Relaxed structures: amorphous SiO2/HfO2 with an oxide layer of 75% Ge and 25% W

Each slab has the added oxide between SiO2 below and HfO2 above. Learned potentials melted, quenched and relaxed it. DFT then relaxed only its middle, for up to 12 steps.

A slab (Ge6Hf24O114Si24W2), relaxed in r2SCAN:
170
Lattice="10.5 0 0 0 10.5 0 0 0 29" pbc="T T F"
O 7.487 4.775 5.041
O 4.785 4.361 5.15
O 6.222 2.207 5.313
O 2.153 3.563 5.51
O 9.976 4.324 5.474
O 9.567 6.902 5.506
Si 6.265 3.812 5.599
O 1.538 8.068 5.726
O 0.274 1.742 5.8
Si 8.825 5.439 5.804
O 9.984 9.557 5.895
O 6.051 10.086 5.873
O 8.296 1.01 5.967
Si 0.625 3.317 6.044
Si 3.409 4.463 6.033
O 2.889 5.972 6.055
O 4.306 8.141 6.13
Si 10.488 8.053 6.244
Si 6.728 1.001 6.297
Si 9.77 0.587 6.388
Si 2.859 7.511 6.495
Si 5.507 8.925 6.876
O 6.395 3.799 7.22
O 8.242 5.737 7.29
O 6.797 7.999 7.314
O 0.604 3.731 7.598
O 3.838 4.085 7.567
O 6.477 1.127 7.925
O 0.049 7.833 7.896
O 9.853 0.628 7.994
Si 7.15 6.618 8.107
O 2.609 7.785 8.078
Si 5.287 4.387 8.229
O 4.895 9.647 8.195
O 5.663 5.964 8.295
O 1.394 1.651 8.772
Si 5.32 0.547 8.912
Si 1.256 8.068 8.949
Si 1.082 3.237 9.038
O 3.914 1.329 9.074
Si 0.335 0.507 9.259
O 1.075 9.6 9.427
O 7.886 6.793 9.588
O 5.369 3.69 9.665
O 2.464 3.521 9.842
O 7.914 2.857 10.009
O 10.386 3.536 10.071
Si 3.032 2.02 10.248
O 1.197 7.169 10.299
O 6.047 0.821 10.371
O 9.842 0.992 10.458
Ge 6.322 2.579 10.617
Si 9.314 2.518 10.707
O 5.799 6.962 10.948
O 1.931 1.027 10.977
Si 7.406 7.024 11.126
O 4.024 2.257 11.515
O 7.732 8.611 11.588
O 3.413 7.203 11.685
Si 1.832 6.912 11.777
O 1.556 5.377 12.196
Si 4.892 7.348 12.218
O 9.15 2.698 12.298
O 6.181 3.194 12.262
O 7.782 6.121 12.44
O 5.34 8.926 12.551
Ge 1.565 1.063 12.68
Si 4.652 2.999 12.815
O 1.359 7.956 12.928
O 1.622 2.763 13.018
O 7.886 0.53 13.136
W 7.039 9.391 13.148
O 3.73 4.276 13.184
O 10.478 0.63 13.26
Si 2.094 4.286 13.274
O 2.626 10.331 13.258
Si 9.171 1.563 13.446
O 5.385 6.499 13.488
O 4.613 1.971 14.037
Si 2.162 8.925 13.98
O 7.749 8.182 14.135
W 7.042 5.924 14.353
O 1.44 4.647 14.685
O 3.503 8.323 14.663
O 6.314 4.317 14.807
O 5.969 9.988 14.83
O 8.969 2.252 14.864
O 8.587 5.192 14.935
O 1.13 9.346 15.142
Ge 5.174 1.02 15.342
O 6.542 6.847 15.872
O 3.765 0.254 16.035
Hf 7.871 3.451 15.976
Hf 4.769 8.676 16.217
O 6.391 1.902 16.255
Ge 1.521 5.291 16.271
O 3.008 6.176 16.426
O 0.084 6.238 16.591
Hf 1.883 10.084 16.753
O 0.749 1.017 17.42
O 1.614 4.026 17.499
O 8.022 4.719 17.605
O 3.245 8.822 17.647
O 5.728 9.9 17.623
O 8.53 2.318 17.757
O 5.163 7.436 17.843
O 0.766 8.771 17.851
O 5.221 4.939 18.038
O 8.678 7.43 18.023
Ge 10.46 7.144 18.115
O 8.548 10.411 18.133
Hf 6.89 6.362 18.201
Hf 6.704 1.104 18.303
Hf 3.6 6.173 18.307
Ge 9.925 1.085 18.534
O 4.87 1.99 18.579
O 1.544 6.382 18.828
O 10.355 2.634 19.447
Hf 8.537 3.776 19.405
Hf 1.266 4.179 19.434
Hf 5.005 9.027 19.427
Hf 5.208 3.612 19.543
Hf 8.541 8.935 19.552
O 6.785 7.838 19.654
Hf 1.849 8.556 19.693
O 6.991 2.554 19.784
O 3.294 4.656 19.833
O 6.911 5.131 19.931
O 10.087 5.109 19.924
O 3.577 7.508 19.903
O 10.294 7.846 19.873
O 3.223 10.099 19.975
O 6.659 10.354 19.985
O 10.215 10.485 19.97
O 1.523 3.917 21.627
O 5.026 3.914 21.625
O 8.52 3.916 21.624
O 1.527 9.167 21.631
O 5.021 9.165 21.625
O 8.522 9.165 21.628
O 1.523 1.195 21.823
O 5.021 1.194 21.824
O 8.522 1.192 21.821
O 1.524 6.445 21.822
O 5.023 6.443 21.819
O 8.524 6.444 21.822
Hf 3.272 0.08 22.113
Hf 6.771 0.081 22.11
Hf 10.273 0.082 22.112
Hf 3.273 5.331 22.108
Hf 6.772 5.331 22.108
Hf 10.272 5.332 22.109
Hf 1.523 2.668 23.212
Hf 5.022 2.668 23.212
Hf 8.521 2.669 23.209
Hf 1.525 7.916 23.214
Hf 5.023 7.917 23.21
Hf 8.523 7.917 23.213
O 3.271 1.521 23.638
O 6.773 1.522 23.634
O 10.272 1.523 23.636
O 3.274 3.963 23.583
O 6.773 3.965 23.586
O 10.27 3.964 23.583
O 3.274 6.77 23.634
O 6.773 6.772 23.634
O 10.274 6.771 23.636
O 3.276 9.212 23.589
O 6.77 9.214 23.584
O 10.272 9.213 23.587

A slab (Ge6Hf24O114Si24W2), relaxed in r2SCAN:
170
Lattice="10.5 0 0 0 10.5 0 0 0 29" pbc="T T F"
O 8.751 1.072 5.016
O 0.899 1.515 5.133
O 9.747 3.645 5.224
O 7.981 8.925 5.294
O 6.188 0.344 5.494
O 3.649 1.097 5.548
O 9.071 6.394 5.5
Si 9.928 2.061 5.604
Si 7.746 10.481 5.733
O 7.373 4.471 5.872
Si 8.949 4.845 6.005
Si 2.13 1.106 6.131
Si 8.864 7.868 6.175
Si 5.07 1.144 6.346
O 10.311 8.581 6.254
O 5.533 2.681 6.512
O 1.906 10.106 6.708
Si 6.373 3.944 7.023
O 9.815 1.931 7.233
O 8.029 0.079 7.339
O 2.064 2.247 7.265
O 5.334 5.141 7.364
Si 0.784 9.171 7.391
O 9.45 4.824 7.562
O 8.181 7.773 7.66
O 4.922 0.519 7.846
O 1.421 7.861 8.077
Si 9.256 0.728 8.172
O 7.304 3.575 8.317
O 10.433 10.126 8.403
O 3.167 4.187 8.513
Si 4.35 5.271 8.632
Si 2.384 2.801 8.728
O 3.718 6.763 8.712
Si 9.936 5.296 9.047
O 1.067 5.551 9.134
Si 2.072 6.845 9.101
Si 8.175 7.683 9.259
Si 4.403 0.563 9.374
O 8.721 1.533 9.455
O 3.411 1.813 9.501
O 9.435 6.738 9.604
Si 8.077 3.03 9.671
O 3.611 9.687 9.742
O 1.15 2.87 9.751
O 6.85 6.942 9.756
O 8.27 9.154 9.94
O 9.216 4.165 9.972
O 5.075 5.163 10.108
O 5.595 0.707 10.428
O 2.184 7.563 10.551
Si 5.78 6.439 10.85
Si 3.458 8.544 10.85
O 7.083 2.786 10.935
O 4.778 7.685 11.108
Si 1.146 2.705 11.371
Si 8.483 9.552 11.509
Si 6.442 1.438 11.606
O 10.037 9.965 11.74
O 10.104 2.43 11.867
O 7.582 0.317 11.997
O 1.738 1.279 11.999
O 1.867 3.977 12.051
O 6.371 6.097 12.315
O 8.2 8.2 12.316
O 3.02 9.082 12.329
Ge 0.102 0.871 12.593
O 5.492 1.749 12.883
O 1.503 6.272 13.123
O 8.898 5.584 13.207
Ge 7.682 6.817 13.229
Si 1.723 4.657 13.529
W 2.212 7.907 13.521
O 8.285 2.774 13.874
O 10.223 0.816 14.288
O 0.423 4.069 14.275
Ge 9.182 4.21 14.28
O 0.951 8.889 14.274
O 3.011 4.549 14.447
Si 5.349 1.431 14.497
O 3.416 7.538 14.641
O 4.245 0.25 14.79
O 7.384 7.537 14.795
O 6.78 0.814 14.931
Ge 8.475 1.267 14.904
O 8.721 9.885 15.442
O 4.929 2.632 15.49
O 5.965 5.103 15.47
O 8.792 4.859 15.868
Si 8.045 8.479 15.947
Hf 4.142 4.405 16.101
Hf 0.265 9.66 16.132
O 9.041 2.066 16.306
Ge 3.704 10.264 16.4
O 1.986 0.256 16.482
O 9.489 7.913 16.537
Ge 7.223 4.808 16.598
O 1.53 8.098 16.741
O 4.43 8.756 16.76
O 2.419 5.479 17.062
O 7.125 8.462 17.26
O 4.833 5.521 17.734
O 10.202 0.113 17.837
O 4.042 0.788 17.811
O 7.042 3.449 17.753
O 3.761 3.255 17.862
O 7.44 5.989 17.955
W 1.8 6.86 18.037
Hf 5.354 7.536 18.043
O 7.194 0.844 18.101
Hf 8.99 1.936 18.248
O 0.418 2.77 18.195
O 0.098 5.738 18.184
Hf 2.184 1.875 18.434
Hf 5.547 2.007 18.441
Hf 9.123 7.193 18.529
O 3.359 7.39 18.729
O 0.524 8.056 19.052
Hf 3.862 4.787 19.512
O 8.898 3.524 19.588
O 5.742 8.642 19.554
O 8.728 8.784 19.637
Hf 0.364 4.334 19.658
Hf 7.16 4.719 19.689
Hf 0.047 9.89 19.718
Hf 7.07 10.008 19.677
O 2.214 3.359 19.826
O 5.466 3.51 19.818
O 1.706 0.625 19.879
O 1.914 5.838 19.932
O 9.016 0.798 20.076
O 5.62 0.932 20.1
O 5.516 6.024 20.085
O 8.832 6.03 20.141
O 7.201 4.846 21.749
O 0.2 10.102 21.748
O 3.701 10.097 21.746
O 7.205 10.095 21.747
O 3.7 4.845 21.751
O 0.208 4.853 21.753
O 0.203 2.13 21.939
O 3.703 2.123 21.943
O 7.205 2.122 21.942
O 0.205 7.378 21.942
O 3.703 7.372 21.945
O 7.205 7.372 21.943
Hf 1.951 1.011 22.229
Hf 5.452 1.009 22.23
Hf 8.955 1.01 22.232
Hf 1.953 6.259 22.237
Hf 5.453 6.259 22.234
Hf 8.955 6.261 22.233
Hf 0.204 3.596 23.334
Hf 3.702 3.594 23.334
Hf 7.204 3.594 23.332
Hf 0.204 8.848 23.332
Hf 3.704 8.845 23.331
Hf 7.205 8.845 23.332
O 1.953 4.889 23.713
O 5.452 4.887 23.706
O 8.95 4.888 23.704
O 1.952 10.14 23.701
O 5.453 10.138 23.703
O 8.951 10.138 23.707
O 1.951 2.446 23.758
O 5.454 2.446 23.757
O 8.955 2.447 23.76
O 1.953 7.699 23.761
O 5.454 7.697 23.757
O 8.955 7.697 23.76

A slab (Ge6Hf24O114Si24W2), relaxed in r2SCAN:
170
Lattice="10.5 0 0 0 10.5 0 0 0 30" pbc="T T F"
O 8.5 3.417 5.048
O 6.526 1.433 5.566
Si 7.221 2.867 5.967
O 3.839 0.305 6.136
O 5.876 3.805 6.18
Si 9.366 3.855 6.437
Si 5.399 0.698 6.532
O 9.153 5.465 6.589
O 0.466 3.497 6.657
O 6.089 9.77 6.8
O 1.533 9.385 6.987
Si 2.679 0.043 7.283
O 8.234 2.994 7.319
O 3.312 3.668 7.28
O 7.688 7.738 7.378
O 1.906 1.447 7.515
Si 4.943 3.433 7.491
Si 1.785 3.06 7.582
O 5.182 1.82 7.722
Si 8.811 6.591 7.71
O 10.291 7.312 7.902
Si 6.584 8.789 7.967
Si 1.046 8.331 8.165
O 2.461 7.602 8.609
O 5.242 8.067 8.59
O 3.459 9.999 8.629
O 5.672 4.279 8.67
O 8.081 5.749 8.908
O 7.314 9.8 9.016
O 1.367 3.552 9.078
Si 3.756 8.474 9.161
O 0.505 9.265 9.38
Si 6.794 5.01 9.623
Si 1.758 3.889 10.583
O 5.968 6.062 10.574
Si 7.504 9.915 10.643
O 7.408 3.983 10.736
O 3.846 8.265 10.713
O 1.986 5.492 10.808
Si 0.052 8.96 10.92
O 3.049 3.002 10.999
O 8.979 9.361 11.059
O 7.337 0.921 11.195
O 0.19 7.36 11.248
O 6.256 9.152 11.376
O 0.561 3.39 11.544
Si 4.829 8.659 11.939
O 1.109 9.712 11.93
Si 1.373 6.485 11.959
O 5.204 2.16 12.122
Si 5.509 5.877 12.13
Si 3.99 3.185 12.291
Si 7.714 4.152 12.327
O 4.359 4.766 12.288
Si 6.625 1.501 12.535
O 9.152 4.699 12.655
O 2.319 7.534 12.722
O 3.827 9.655 12.747
O 5.129 7.298 12.765
Si 0.111 4.121 12.913
O 6.736 5.265 13.004
Si 2.261 9.145 12.966
O 7.554 2.731 13.065
O 0.946 5.473 13.149
O 3.217 2.942 13.719
O 6.505 0.482 13.767
O 0.3 3.121 14.145
O 9.291 0.446 14.293
O 1.901 9.488 14.477
Ge 10.298 1.672 14.936
Si 3.563 3.756 15.074
O 2.891 5.277 15.082
O 5.146 3.93 15.224
Hf 7.552 0.499 15.444
O 8.325 5.683 15.501
O 1.204 1.169 15.877
O 8.947 2.326 16.006
Hf 6.462 5.201 16.028
O 5.173 6.782 16.05
O 6.984 9.188 16.21
Hf 2.295 9.65 16.393
O 2.848 3.317 16.486
O 6.368 1.575 16.585
O 9.575 8.071 16.612
O 4.304 9.138 16.586
O 2.316 7.558 16.688
W 2.633 5.842 16.832
Ge 8.792 6.567 16.937
W 5.743 8.238 17.103
O 9.053 0.104 17.179
O 3.191 0.714 17.331
Ge 1.985 2.04 17.378
O 6.934 4.078 17.59
O 1.197 5.279 17.641
O 7.095 6.752 17.552
Ge 9.296 1.832 17.679
Si 9.801 9.236 17.749
O 0.847 9.601 17.712
O 0.367 2.438 18.046
O 3.958 5.54 18.007
Ge 6.36 2.379 18.154
O 9.3 5.673 18.302
O 7.994 1.904 18.815
O 5.629 8.49 18.888
O 5.429 1.093 19.119
O 2.641 2.2 19.092
O 9.194 8.837 19.16
Ge 3.681 0.731 19.356
O 2.858 9.702 19.499
O 5.757 3.532 19.566
Hf 7.649 4.988 19.711
O 9.312 3.772 19.752
Hf 0.3 5.271 19.809
O 2.228 4.541 19.929
Hf 4.182 5.171 20.077
O 0.855 7.135 20.27
O 6.07 6.144 20.35
O 8.936 6.214 20.72
O 3.69 6.94 20.743
O 0.456 1.629 20.98
Hf 5.661 8.047 21.019
Hf 9.395 8.128 21.017
Hf 2.296 8.464 20.995
O 3.829 1.415 21.086
Hf 2.061 2.781 21.096
Hf 5.764 2.281 21.246
Hf 9.135 2.414 21.218
O 7.46 1.312 21.359
O 7.438 3.91 21.527
O 7.481 8.801 21.462
O 4.115 3.93 21.623
O 0.479 4.147 21.629
O 4.163 9.236 21.648
O 0.507 9.258 21.627
O 2.263 2.792 23.236
O 5.759 2.795 23.239
O 9.265 2.799 23.235
O 2.264 8.043 23.227
O 5.764 8.047 23.232
O 9.263 8.049 23.235
O 2.265 0.07 23.43
O 5.766 0.074 23.424
O 9.265 0.075 23.422
O 2.263 5.317 23.423
O 5.765 5.322 23.426
O 9.262 5.326 23.433
Hf 0.51 4.207 23.718
Hf 4.013 4.203 23.717
Hf 7.514 4.209 23.72
Hf 0.514 9.457 23.713
Hf 4.015 9.457 23.714
Hf 7.515 9.458 23.714
Hf 2.264 1.54 24.82
Hf 5.765 1.54 24.82
Hf 9.265 1.542 24.816
Hf 2.265 6.791 24.811
Hf 5.765 6.793 24.815
Hf 9.264 6.796 24.82
O 0.513 0.392 25.242
O 4.017 0.394 25.241
O 7.515 0.392 25.242
O 0.51 2.834 25.192
O 4.01 2.836 25.196
O 7.516 2.834 25.19
O 0.516 5.645 25.244
O 4.014 5.644 25.237
O 7.512 5.646 25.248
O 0.516 8.086 25.186
O 4.013 8.085 25.185
O 7.513 8.088 25.188

A slab (Ge6Hf24O114Si24W2), relaxed in r2SCAN:
170
Lattice="10.5 0 0 0 10.5 0 0 0 30" pbc="T T F"
O 1.021 2.878 5.509
O 8.848 3.365 5.489
O 9.662 0.844 5.639
O 8.934 8.699 5.636
O 3.728 3.622 5.674
O 1.872 5.429 5.696
O 8.555 5.945 5.718
O 5.6 1.878 5.977
Si 10.038 2.383 6.029
O 6.349 4.383 5.971
Si 2.183 3.877 6.104
Si 7.954 4.515 6.235
O 3.03 7.819 6.323
Si 5.149 3.364 6.422
Si 9.135 7.288 6.438
Si 8.817 10.15 6.371
O 4.617 9.996 6.491
O 7.244 10.468 6.488
O 0.26 7.228 6.615
Si 1.817 6.752 6.651
Si 5.798 0.552 6.867
Si 4.233 8.568 7.158
O 5.679 7.827 7.353
O 10.024 2.492 7.656
O 2.139 3.711 7.725
O 8.223 7.359 7.797
O 8.171 4.303 7.85
O 9.385 9.998 7.872
O 4.959 3.397 8.05
O 2.187 6.271 8.162
O 5.723 0.973 8.449
Si 6.803 7.678 8.522
Si 9.48 3.697 8.598
O 0.044 4.913 8.701
O 3.749 8.803 8.672
O 1.15 9.013 8.669
Si 1.66 4.864 8.757
Si 5.297 2.335 9.246
Si 10.202 9.527 9.153
O 6.25 6.511 9.523
Si 2.455 8.816 9.598
O 7.073 8.94 9.566
O 9.51 8.337 10.047
O 10.35 0.291 10.149
O 9.282 3.156 10.086
O 6.507 2.927 10.164
O 2.191 4.598 10.234
O 4.078 2.078 10.31
O 2.338 7.5 10.527
O 2.595 10.044 10.627
Si 8.11 8.67 10.834
Si 6.091 6.569 11.145
Si 10.002 0.242 11.734
Si 9.51 3.215 11.686
Si 6.521 3.526 11.683
O 6.079 5.075 11.713
O 4.688 7.185 11.675
O 7.372 7.474 11.665
Si 1.865 4.502 11.819
Si 3.908 2.184 11.946
Si 3.089 7.254 11.941
O 8.597 9.868 11.85
O 0.264 4.218 12.03
O 9.813 1.74 12.242
Si 2.404 10.06 12.236
O 2.771 3.274 12.344
O 8.035 3.574 12.29
O 5.382 2.664 12.491
O 2.4 5.889 12.516
O 0.801 10.177 12.548
O 3.379 0.801 12.651
O 2.847 8.6 12.853
O 10.045 3.056 14.719
O 7.421 2.266 15.005
W 8.658 3.208 15.702
O 1.752 10.329 15.659
O 7.974 4.988 15.85
O 1.007 6.774 16.108
O 5.054 4.514 16.191
Hf 1.525 8.643 16.689
Ge 6.524 5.229 16.783
O 4.97 9.988 16.846
O 3.37 2.023 16.884
Ge 2.121 0.872 17.011
O 6.204 6.92 17.128
O 3.263 7.633 17.113
O 0.13 4.357 17.166
Ge 1.291 5.645 17.349
O 8.872 2.457 17.413
O 10.244 9.016 17.459
Hf 4.441 3.417 17.708
O 0.775 1.584 17.845
O 2.78 4.795 17.835
O 5.926 1.778 17.904
Ge 4.717 7.364 17.945
O 7.469 9.717 17.991
O 2.371 9.964 18.139
O 6.587 4.188 18.242
W 5.78 10.442 18.272
Ge 0.135 3.088 18.376
Ge 9.112 9.393 18.689
O 1.055 6.34 19.028
Hf 7.577 2.548 19.134
O 5.128 8.638 19.141
O 4.462 6.288 19.321
O 4.423 0.419 19.626
O 9.378 0.405 19.559
O 9.362 3.523 19.56
O 8.941 7.869 19.645
O 1.269 3.61 19.781
O 4.209 3.73 19.761
Hf 2.753 5.228 19.968
O 6.88 0.839 20.054
Hf 2.704 9.724 20.139
O 0.76 9.12 20.244
O 2.688 7.597 20.678
O 7.165 3.401 20.848
Hf 0.575 7.253 20.894
O 1.841 0.733 21.012
Hf 4.861 7.462 21.096
O 6.503 6.193 21.153
Hf 10.447 0.307 21.283
Hf 10.395 4.036 21.288
Hf 5.525 0.399 21.395
Hf 5.447 4.038 21.366
Hf 7.945 7.551 21.358
O 6.519 8.894 21.397
O 1.402 5.444 21.494
O 9.409 5.899 21.678
O 9.745 2.178 21.85
O 4.081 5.607 21.797
O 4.087 9.38 21.782
O 4.686 2.188 21.896
O 9.402 9.053 21.919
O 0.217 0.444 23.472
O 5.47 0.447 23.492
O 0.218 3.939 23.476
O 5.468 3.945 23.491
O 0.218 7.444 23.474
O 5.471 7.441 23.49
O 2.942 0.443 23.679
O 8.189 0.44 23.675
O 2.943 3.939 23.681
O 8.188 3.942 23.669
O 2.944 7.444 23.68
O 8.19 7.44 23.666
Hf 4.06 2.191 23.977
Hf 9.306 2.191 23.954
Hf 4.061 5.692 23.974
Hf 9.308 5.691 23.954
Hf 4.058 9.194 23.973
Hf 9.306 9.19 23.953
Hf 1.465 0.44 25.062
Hf 6.725 0.439 25.073
Hf 1.469 3.938 25.064
Hf 6.725 3.94 25.07
Hf 1.469 7.442 25.061
Hf 6.727 7.438 25.069
O 0.175 2.19 25.429
O 0.176 5.692 25.428
O 0.173 9.196 25.427
O 5.429 9.194 25.445
O 2.617 2.188 25.498
O 5.431 2.195 25.45
O 7.873 2.192 25.487
O 2.616 5.691 25.491
O 5.429 5.692 25.45
O 7.874 5.691 25.485
O 2.615 9.191 25.494
O 7.873 9.185 25.487

A slab (Ge6Hf24O114Si24W2), relaxed in r2SCAN:
170
Lattice="10.5 0 0 0 10.5 0 0 0 30" pbc="T T F"
O 0.013 8.662 5.347
O 0.058 4.29 5.355
O 8.322 10.027 5.425
O 9.067 2.102 5.463
O 1.52 6.485 5.597
O 8.272 7.332 5.62
O 6.614 1.457 5.744
O 2.605 4.09 5.72
O 2.578 8.879 5.686
O 8.034 4.657 5.817
Si 9.26 3.594 6.024
Si 9.034 8.709 5.996
Si 8.101 0.973 6.099
Si 1.323 4.971 6.094
Si 1.286 8.006 6.075
O 4.821 10.1 6.11
O 4.25 2.17 6.204
O 4.728 7.453 6.241
O 4.949 4.838 6.542
Si 3.943 8.838 6.537
Si 5.319 1.043 6.6
Si 3.852 3.66 6.632
Si 8.076 6.075 6.624
Si 5.199 6.271 7.247
O 6.773 6.34 7.508
O 9.481 3.463 7.641
O 9.126 8.83 7.621
O 8.233 0.871 7.722
O 1.112 4.947 7.722
O 9.29 6.03 7.705
O 1.049 8.034 7.687
O 3.565 8.89 8.116
O 5.707 0.946 8.19
O 3.523 3.583 8.192
Si 10.117 4.784 8.345
Si 10.39 8.672 8.623
O 4.507 6.543 8.694
Si 7.152 0.854 8.941
O 1.491 1.993 8.969
O 0.27 10.178 9.097
Si 3.91 7.889 9.336
Si 2.742 2.971 9.48
O 7.295 2.238 9.763
Si 0.589 1.011 9.916
O 9.937 4.827 9.925
O 7.282 10.111 9.949
O 10.416 7.765 9.973
O 2.538 7.764 10.114
O 2.327 4.279 10.338
O 5.013 8.326 10.422
O 9.735 1.704 10.453
O 3.519 2.112 10.658
Si 8.297 2.196 11.026
Si 1.211 7.623 10.969
O 1.459 0.678 11.259
Si 9.626 4.635 11.499
Si 7.546 10.091 11.561
O 8.385 3.638 11.696
O 1.304 6.196 11.667
O 4.027 10.345 11.654
Si 2.974 1.029 11.761
Si 1.831 4.689 11.808
O 8.968 9.412 11.798
Si 4.859 8.997 11.88
O 7.674 1.131 12.074
O 0.43 3.891 12.137
O 1.188 8.667 12.19
O 9.202 5.981 12.301
O 6.371 9.346 12.357
O 4.149 8.11 13.004
O 2.764 4.519 13.1
Hf 10.244 9.432 13.214
O 2.799 1.349 13.354
O 6.368 3.854 13.566
Si 9.508 6.361 13.853
O 10.021 0.735 14.029
O 9.401 7.933 14.11
O 0.384 5.746 14.352
O 8.334 5.576 14.723
O 5.459 6.169 14.683
Hf 1.883 4.641 14.911
W 6.649 4.903 14.859
Hf 3.879 7.623 14.881
Ge 2.931 1.449 15.098
O 7.437 1.178 15.331
O 4.68 1.488 15.332
Ge 9.2 1.303 15.427
O 2.111 8.235 15.47
O 2.042 2.819 15.6
O 3.075 5.944 15.715
O 9.585 2.907 15.949
O 2.188 0.205 16.081
Ge 6.111 1.953 16.149
O 4.995 8.505 16.224
O 6.413 3.751 16.327
O 9.723 0.152 16.692
O 10.081 7.278 16.743
O 0.993 4.984 16.934
O 7.215 6.778 16.99
Hf 1.585 7.058 16.972
Ge 0.911 0.11 17.294
Ge 6.164 8.144 17.42
O 7.289 9.437 17.613
Hf 10.427 3.521 17.659
Ge 8.817 6.718 17.708
O 6.314 1.754 17.879
O 3.735 2.588 18.019
O 8.873 4.963 18.141
O 0.884 1.651 18.213
O 1.103 9.11 18.218
O 2.797 6.696 18.462
Hf 7.814 0.456 18.716
O 8.753 2.328 18.763
Hf 7.074 3.835 18.938
O 5.666 5.113 18.944
O 5.531 7.772 19.009
O 4.569 10.447 19.1
W 4.418 1.773 19.371
O 9.244 7.296 19.354
O 9.545 10.429 19.476
O 0.22 3.786 19.723
Hf 4.069 6.056 19.795
O 5.812 2.731 20.129
Hf 0.007 1.69 20.17
Hf 0.211 8.934 20.179
O 6.925 0.054 20.42
Hf 9.959 5.614 20.421
Hf 5.278 9.139 20.479
O 3.158 1.728 20.591
O 8.047 4.439 20.661
O 1.221 0.014 20.757
O 3.035 4.755 20.843
O 0.959 7.192 20.793
O 3.967 7.6 21.104
O 9.091 1.598 21.658
O 1.059 2.18 21.904
O 4.226 10.029 21.916
O 0.658 5.124 22.018
O 9.121 6.422 22.084
O 9.293 9.252 22.14
O 5.704 5.636 22.201
O 6.609 9.01 22.282
Hf 2.212 3.805 22.446
Hf 7.638 0.356 22.549
Hf 2.498 0.459 22.482
Hf 7.196 4.117 22.467
O 6.501 2.195 22.622
Hf 2.104 7.066 22.704
O 1.646 9.035 22.818
O 3.525 2.355 22.973
Hf 7.776 7.539 23.229
Hf 10.196 2.04 23.392
O 8.829 3.536 23.514
O 3.14 5.261 23.453
Hf 9.984 5.348 23.609
Hf 4.984 9.175 23.685
O 7.706 5.612 23.916
O 3.687 7.589 23.911
Hf 10.369 9.319 23.851
O 1.016 0.591 24.003
O 0.792 3.729 24.035
Hf 4.994 5.849 24.016
O 9.018 0.497 24.058
Hf 5.111 1.946 24.055
O 0.568 7.008 24.095
O 3.789 0.238 24.215
O 6.302 0.256 24.175
O 6.073 7.561 24.448
O 5.441 3.896 24.53
O 8.835 8.297 24.622
